Relaxed structures: P-4m2 InGaSb2(100) [zincblende (110)] on Pnma YScO3(100)

3 cells of InGaSb2(100) on 2 of YScO3(100), with [011] along [010]; the film is strained by +1.6% and −1.2% in the plane and +0.1% along its normal. The learned potential PET-MAD placed the film on the substrate, for up to three pairs of terminations. DFT then relaxed up to 6 Å on each side of the interface, with the rest of the substrate held and the rest of the film rigid, and the same atoms of each slab alone.

The interface (15 Ga, 15 In, 84 O, 30 Sb, 28 Sc and 28 Y atoms), relaxed in r2SCAN+rVV10:
200
Lattice="0 7.8883 0 -10.8338 0 0 0 0 56" pbc="T T F"
O -7.402 0.138 7.456
O -1.985 0.138 7.456
O -7.402 3.809 7.455
O -1.985 3.809 7.455
O -10.26 1.974 7.903
O -4.843 1.974 7.903
Y -8.038 5.918 8.129
Y -2.621 5.918 8.129
Sc -5.586 0.116 8.312
Sc -0.169 0.116 8.312
Sc -5.587 3.831 8.311
Sc -0.17 3.831 8.311
Y -8.18 1.975 8.466
Y -2.763 1.975 8.466
O -5.923 5.918 8.466
O -0.506 5.918 8.466
O -9.261 4.487 9.411
O -3.844 4.487 9.411
O -9.26 7.346 9.411
O -3.843 7.346 9.411
O -6.433 0.506 10.06
O -1.016 0.506 10.06
O -6.435 3.435 10.058
O -1.018 3.435 10.058
O -8.845 1.973 10.733
O -3.428 1.973 10.733
Y -10.686 5.917 10.727
Y -5.269 5.917 10.727
Sc -8.161 0.02 11.096
Sc -2.744 0.02 11.096
Sc -8.161 3.925 11.096
Sc -2.744 3.925 11.096
O -7.448 5.917 11.343
O -2.031 5.917 11.343
Y -5.531 1.973 11.486
Y -0.114 1.973 11.486
O -9.79 4.484 12.241
O -4.373 4.484 12.241
O -9.788 7.349 12.242
O -4.371 7.349 12.242
O -7.1 0.532 12.853
O -1.683 0.532 12.853
O -7.1 3.413 12.853
O -1.683 3.413 12.853
O -10.132 1.972 13.628
O -4.715 1.972 13.628
Y -8.228 5.916 13.59
Y -2.811 5.916 13.59
Sc -5.417 0 13.954
Sc 0 0 13.954
Sc -5.417 3.944 13.954
Sc 0 3.944 13.954
Y -8.023 1.972 14.318
Y -2.606 1.972 14.318
O -6.119 5.916 14.28
O -0.702 5.916 14.28
O -9.151 4.476 15.056
O -3.734 4.476 15.056
O -9.151 7.357 15.056
O -3.734 7.357 15.056
O -6.442 0.532 15.71
O -1.025 0.532 15.71
O -6.442 3.413 15.71
O -1.025 3.413 15.71
Y -10.731 5.916 16.448
Y -5.314 5.916 16.448
O -8.827 1.972 16.486
O -3.41 1.972 16.486
Sc -8.125 0 16.812
Sc -2.708 0 16.812
Sc -8.125 3.944 16.812
Sc -2.708 3.944 16.812
O -7.423 5.916 17.137
O -2.006 5.916 17.137
Y -5.519 1.972 17.175
Y -0.103 1.972 17.175
O -9.809 4.476 17.913
O -4.392 4.476 17.913
O -9.809 7.357 17.913
O -4.392 7.357 17.913
O -7.1 0.532 18.567
O -1.683 0.532 18.567
O -7.1 3.413 18.567
O -1.683 3.413 18.567
O -10.132 1.972 19.343
O -4.715 1.972 19.343
Y -8.228 5.916 19.305
Y -2.811 5.916 19.305
Sc -5.417 0 19.669
Sc 0 0 19.669
Sc -5.417 3.944 19.669
Sc 0 3.944 19.669
Y -8.023 1.972 20.033
Y -2.606 1.972 20.033
O -6.119 5.916 19.995
O -0.702 5.916 19.995
O -9.151 4.476 20.771
O -3.734 4.476 20.771
O -9.151 7.357 20.771
O -3.734 7.357 20.771
O -6.464 0.473 21.409
O -1.015 0.583 21.405
O -6.464 3.341 21.402
O -1.011 3.468 21.418
O -8.85 1.958 22.202
O -3.363 2 22.245
Y -10.702 5.869 22.153
Y -5.343 6.007 22.189
Sc -8.113 3.904 22.474
Sc -2.686 3.992 22.524
Sc -2.69 7.886 22.465
Sc -8.125 0.007 22.567
O -7.483 5.893 22.781
O -1.981 5.945 22.824
Y -5.513 1.886 22.883
Y -0.128 2.039 22.922
O -4.439 7.568 23.511
O -9.856 4.345 23.59
O -4.323 4.595 23.621
O -9.704 7.197 23.784
O -1.595 0.457 24.242
O -7.112 0.708 24.194
O -1.608 3.306 24.224
O -7.114 3.612 24.33
Y -8.144 5.642 24.966
Y -2.818 6.099 25.02
O -4.931 2.13 25.067
O -10.172 1.835 25.163
Sc -5.3 4.149 25.327
Sc -0.013 7.75 25.303
Sc -10.826 3.996 25.389
O -6.066 6.014 25.382
Sc -5.502 0.055 25.488
Y -2.859 1.875 25.474
O -0.717 5.881 25.624
Y -8.051 2.145 25.755
O -3.603 7.766 26.134
O -9.06 4.132 26.254
O -3.466 4.393 26.31
O -6.766 0.692 26.955
Sb -9.651 7.496 28.141
Ga -3.623 4.445 28.236
Sb -6.264 4.758 28.213
Sb -2.116 2.224 28.392
Ga -7.01 7.449 28.424
Ga -10.463 1.955 29.028
Sb -2.551 5.921 30.351
In -10.614 6.114 30.443
In -3.236 0.732 30.519
Sb -6.038 0.759 30.579
In -6.751 3.474 30.599
Sb -9.53 3.528 30.831
Sb -2.369 2.245 32.732
Ga -3.238 4.813 32.711
Sb -9.581 7.498 32.698
Ga -10.558 2.115 32.845
Sb -5.893 4.92 32.806
Ga -6.897 7.418 32.77
Sb -6.054 0.758 34.982
In -3.261 0.828 34.982
Sb -9.665 3.388 34.982
In -6.872 3.457 34.982
Sb -2.442 6.017 34.982
In -10.483 6.087 34.982
Ga -10.497 2.153 37.206
Sb -2.324 2.259 37.205
Ga -3.274 4.783 37.206
Sb -5.935 4.889 37.205
Ga -6.885 7.412 37.206
Sb -9.547 7.518 37.205
Sb -6.054 0.758 39.429
In -3.261 0.828 39.429
Sb -9.665 3.388 39.429
In -6.872 3.457 39.429
Sb -2.442 6.017 39.429
In -10.483 6.087 39.429
Ga -10.497 2.153 41.653
Sb -2.324 2.259 41.653
Ga -3.274 4.783 41.653
Sb -5.935 4.889 41.653
Ga -6.885 7.412 41.653
Sb -9.547 7.518 41.653
Sb -6.054 0.758 43.877
In -3.261 0.828 43.877
Sb -9.665 3.388 43.877
In -6.872 3.457 43.877
Sb -2.442 6.017 43.877
In -10.483 6.087 43.877
Sb -2.306 2.302 46.094
Sb -5.918 4.931 46.094
Sb -9.529 7.561 46.094
Ga -10.474 2.2 46.154
Ga -3.251 4.829 46.154
Ga -6.863 7.459 46.154
In -3.525 0.467 47.788
In -7.136 3.096 47.788
In -10.748 5.726 47.788
Sb -6.193 0.589 48.533
Sb -9.804 3.218 48.533
Sb -2.582 5.848 48.533

The strained slab of P-4m2 InGaSb2(100) [zincblende (110)] alone (15 Ga, 15 In and 30 Sb atoms), relaxed in r2SCAN+rVV10:
60
Lattice="0 7.8883 0 -10.8338 0 0 0 0 33.6" pbc="T T F"
Sb -2.479 2.121 6.529
Sb -6.089 4.749 6.527
Sb -9.699 7.381 6.531
Ga -10.822 1.765 7.398
Ga -3.599 4.394 7.399
Ga -7.208 7.022 7.398
In -3.288 0.844 8.941
In -6.899 3.473 8.94
In -10.511 6.103 8.942
Sb -6.088 0.765 9.15
Sb -9.699 3.395 9.149
Sb -2.477 6.024 9.15
Ga -10.555 2.121 11.338
Sb -2.39 2.217 11.258
Ga -3.333 4.75 11.338
Sb -6.001 4.846 11.257
Ga -6.944 7.379 11.338
Sb -9.612 7.476 11.258
Sb -6.102 0.743 13.523
In -3.309 0.813 13.523
Sb -9.713 3.373 13.523
In -6.92 3.443 13.523
Sb -2.49 6.002 13.523
In -10.531 6.072 13.523
Ga -10.545 2.139 15.747
Sb -2.372 2.245 15.746
Ga -3.322 4.768 15.747
Sb -5.983 4.874 15.746
Ga -6.933 7.397 15.747
Sb -9.595 7.504 15.746
Sb -6.102 0.743 17.97
In -3.309 0.813 17.97
Sb -9.713 3.373 17.97
In -6.92 3.443 17.97
Sb -2.49 6.002 17.97
In -10.531 6.072 17.97
Ga -10.545 2.139 20.194
Sb -2.372 2.245 20.193
Ga -3.322 4.768 20.194
Sb -5.983 4.874 20.193
Ga -6.933 7.397 20.194
Sb -9.595 7.504 20.193
Sb -6.102 0.743 22.417
In -3.309 0.813 22.418
Sb -9.713 3.373 22.417
In -6.92 3.443 22.418
Sb -2.49 6.002 22.417
In -10.531 6.072 22.418
Sb -2.354 2.287 24.635
Sb -5.966 4.917 24.635
Sb -9.577 7.546 24.635
Ga -10.522 2.185 24.694
Ga -3.299 4.814 24.694
Ga -6.911 7.444 24.694
In -3.573 0.452 26.329
In -7.184 3.082 26.329
In -10.796 5.711 26.329
Sb -6.241 0.574 27.074
Sb -9.852 3.204 27.074
Sb -2.63 5.833 27.074

The interface (15 Ga, 15 In, 84 O, 30 Sb, 28 Sc and 28 Y atoms), relaxed in r2SCAN+rVV10:
200
Lattice="0 7.8883 0 -10.8338 0 0 0 0 56" pbc="T T F"
O -7.402 0.138 7.492
O -1.985 0.138 7.492
O -7.402 3.809 7.49
O -1.985 3.809 7.49
O -10.26 1.974 7.938
O -4.843 1.974 7.938
Y -8.038 5.918 8.164
Y -2.621 5.918 8.164
Sc -5.586 0.116 8.348
Sc -0.169 0.116 8.348
Sc -5.587 3.831 8.347
Sc -0.17 3.831 8.347
Y -8.18 1.975 8.502
Y -2.763 1.975 8.502
O -5.923 5.918 8.501
O -0.506 5.918 8.501
O -9.261 4.487 9.447
O -3.844 4.487 9.447
O -9.26 7.346 9.447
O -3.843 7.346 9.447
O -6.433 0.506 10.096
O -1.016 0.506 10.096
O -6.435 3.435 10.094
O -1.018 3.435 10.094
O -8.845 1.973 10.769
O -3.428 1.973 10.769
Y -10.686 5.917 10.762
Y -5.269 5.917 10.762
Sc -8.161 0.02 11.131
Sc -2.744 0.02 11.131
Sc -8.161 3.925 11.132
Sc -2.744 3.925 11.132
O -7.448 5.917 11.379
O -2.031 5.917 11.379
Y -5.531 1.973 11.522
Y -0.114 1.973 11.522
O -9.79 4.484 12.277
O -4.373 4.484 12.277
O -9.788 7.349 12.277
O -4.371 7.349 12.277
O -7.1 0.532 12.888
O -1.683 0.532 12.888
O -7.1 3.413 12.888
O -1.683 3.413 12.888
Y -8.228 5.916 13.626
Y -2.811 5.916 13.626
O -10.132 1.972 13.664
O -4.715 1.972 13.664
Sc -5.417 0 13.99
Sc 0 0 13.99
Sc -5.417 3.944 13.99
Sc 0 3.944 13.99
O -6.119 5.916 14.316
O -0.702 5.916 14.316
Y -8.023 1.972 14.354
Y -2.606 1.972 14.354
O -9.151 4.476 15.091
O -3.734 4.476 15.091
O -9.151 7.357 15.091
O -3.734 7.357 15.091
O -6.442 0.532 15.746
O -1.025 0.532 15.746
O -6.442 3.413 15.746
O -1.025 3.413 15.746
O -8.827 1.972 16.521
O -3.41 1.972 16.521
Y -10.731 5.916 16.483
Y -5.314 5.916 16.483
Sc -8.125 0 16.847
Sc -2.708 0 16.847
Sc -8.125 3.944 16.847
Sc -2.708 3.944 16.847
Y -5.519 1.972 17.211
Y -0.103 1.972 17.211
O -7.423 5.916 17.173
O -2.006 5.916 17.173
O -9.809 4.476 17.949
O -4.392 4.476 17.949
O -9.809 7.357 17.949
O -4.392 7.357 17.949
O -7.1 0.532 18.603
O -1.683 0.532 18.603
O -7.1 3.413 18.603
O -1.683 3.413 18.603
Y -8.228 5.916 19.341
Y -2.811 5.916 19.341
O -10.132 1.972 19.379
O -4.715 1.972 19.379
Sc -5.417 0 19.705
Sc 0 0 19.705
Sc -5.417 3.944 19.705
Sc 0 3.944 19.705
O -6.119 5.916 20.031
O -0.702 5.916 20.031
Y -8.023 1.972 20.068
Y -2.606 1.972 20.068
O -9.151 4.476 20.806
O -3.734 4.476 20.806
O -9.151 7.357 20.806
O -3.734 7.357 20.806
O -6.5 0.542 21.398
O -1.051 0.576 21.42
O -6.436 3.393 21.427
O -1.024 3.482 21.477
Y -10.749 5.885 22.201
Y -5.294 5.909 22.172
O -8.813 1.964 22.293
O -3.374 2.011 22.286
Sc -8.123 7.88 22.521
Sc -8.075 3.937 22.552
Sc -2.701 3.966 22.577
Sc -2.691 7.884 22.572
Y -5.524 1.883 22.917
Y -0.127 2.032 22.937
O -7.41 5.905 22.867
O -2.041 5.941 22.925
O -4.553 7.535 23.454
O -9.801 4.42 23.606
O -9.792 7.367 23.644
O -4.338 4.529 23.747
O -1.537 0.65 24.187
O -6.951 3.307 24.21
O -7.107 0.426 24.337
O -1.628 3.492 24.378
Y -8.107 6.06 25.034
O -4.831 1.917 25.099
O -10.269 2.013 25.191
Y -2.674 5.672 25.208
Sc -5.262 7.74 25.34
Sc -10.79 7.824 25.328
Sc -5.373 3.973 25.401
Sc -10.649 4.056 25.412
O -0.57 5.94 25.543
Y -2.751 1.87 25.602
Y -8.144 1.952 25.587
O -6.053 5.88 25.711
O -3.436 7.546 26.012
O -8.713 4.232 26.152
O -8.993 7.708 26.366
O -3.544 3.97 26.457
Sb -6.417 2.275 28.259
In -8.125 4.459 28.335
In -3.71 3.196 28.517
Sb -0.011 5.036 28.471
In -9.462 7.538 28.508
Sb -2.043 0.82 28.642
Sb -6.812 6.908 30.053
Ga -3.926 7.372 30.222
Sb -10.463 1.704 30.444
Ga -7.69 1.601 30.637
Sb -3.148 4.774 30.69
Ga -0.535 4.265 30.858
In -7.507 5.719 32.571
In -0.454 0.326 32.749
Sb -3.259 0.371 32.696
In -4.06 3.065 32.737
Sb -6.823 2.97 32.762
Sb -10.315 5.582 32.843
Ga -7.651 1.72 34.942
Sb -10.312 1.826 34.941
Ga -0.428 4.349 34.942
Sb -3.09 4.455 34.941
Ga -4.04 6.979 34.942
Sb -6.701 7.085 34.941
Sb -3.208 0.325 37.165
In -0.415 0.394 37.165
Sb -6.819 2.954 37.165
In -4.026 3.024 37.165
Sb -10.43 5.584 37.165
In -7.637 5.653 37.165
Ga -7.651 1.72 39.389
Sb -10.312 1.826 39.388
Ga -0.428 4.349 39.389
Sb -3.09 4.455 39.388
Ga -4.04 6.979 39.389
Sb -6.701 7.085 39.388
Sb -3.208 0.325 41.612
In -0.415 0.394 41.612
Sb -6.819 2.954 41.612
In -4.026 3.024 41.612
Sb -10.43 5.584 41.612
In -7.637 5.653 41.612
Ga -7.651 1.72 43.836
Sb -10.312 1.826 43.836
Ga -0.428 4.349 43.836
Sb -3.09 4.455 43.836
Ga -4.04 6.979 43.836
Sb -6.701 7.085 43.836
Sb -3.175 0.368 46.003
Sb -6.786 2.998 46.003
Sb -10.397 5.627 46.003
In -0.368 0.455 46.162
In -3.979 3.084 46.162
In -7.59 5.713 46.162
Ga -7.906 1.365 47.734
Ga -0.684 3.994 47.734
Ga -4.295 6.623 47.734
Sb -10.406 1.712 48.589
Sb -3.184 4.341 48.589
Sb -6.795 6.971 48.589

The strained slab of P-4m2 InGaSb2(100) [zincblende (110)] alone (15 Ga, 15 In and 30 Sb atoms), relaxed in r2SCAN+rVV10:
60
Lattice="0 7.8883 0 -10.8338 0 0 0 0 33.6" pbc="T T F"
Sb -6.77 2.27 6.546
Sb -10.381 4.9 6.546
Sb -3.159 7.529 6.546
In -4.092 2.164 7.269
In -7.703 4.794 7.269
In -0.481 7.423 7.269
Ga -7.433 1.267 8.922
Ga -0.211 3.897 8.922
Ga -3.822 6.527 8.922
Sb -10.103 1.363 8.971
Sb -2.881 3.993 8.971
Sb -6.492 6.622 8.971
Sb -6.627 2.443 11.189
In -3.826 2.525 11.193
Sb -10.239 5.073 11.189
In -7.437 5.155 11.193
Sb -3.016 7.702 11.189
In -0.215 7.785 11.193
Ga -7.461 1.227 13.415
Sb -10.122 1.333 13.414
Ga -0.238 3.856 13.415
Sb -2.9 3.963 13.414
Ga -3.849 6.486 13.415
Sb -6.511 6.592 13.414
Sb -6.629 2.461 15.638
In -3.836 2.531 15.638
Sb -10.24 5.091 15.638
In -7.447 5.161 15.638
Sb -3.018 7.72 15.638
In -0.225 7.79 15.638
Ga -7.461 1.227 17.862
Sb -10.122 1.333 17.861
Ga -0.238 3.856 17.862
Sb -2.9 3.963 17.861
Ga -3.849 6.486 17.862
Sb -6.511 6.592 17.861
Sb -6.629 2.461 20.085
In -3.836 2.531 20.086
Sb -10.24 5.091 20.085
In -7.447 5.161 20.086
Sb -3.018 7.72 20.085
In -0.225 7.79 20.086
Ga -7.461 1.227 22.309
Sb -10.122 1.333 22.309
Ga -0.238 3.856 22.309
Sb -2.9 3.963 22.309
Ga -3.849 6.486 22.309
Sb -6.511 6.592 22.309
Sb -6.596 2.505 24.476
Sb -10.207 5.135 24.476
Sb -2.985 7.764 24.476
In -3.789 2.591 24.635
In -7.4 5.221 24.635
In -0.178 7.85 24.635
Ga -7.716 0.872 26.208
Ga -0.493 3.501 26.208
Ga -4.105 6.131 26.208
Sb -10.216 1.219 27.062
Sb -2.994 3.849 27.062
Sb -6.605 6.478 27.062
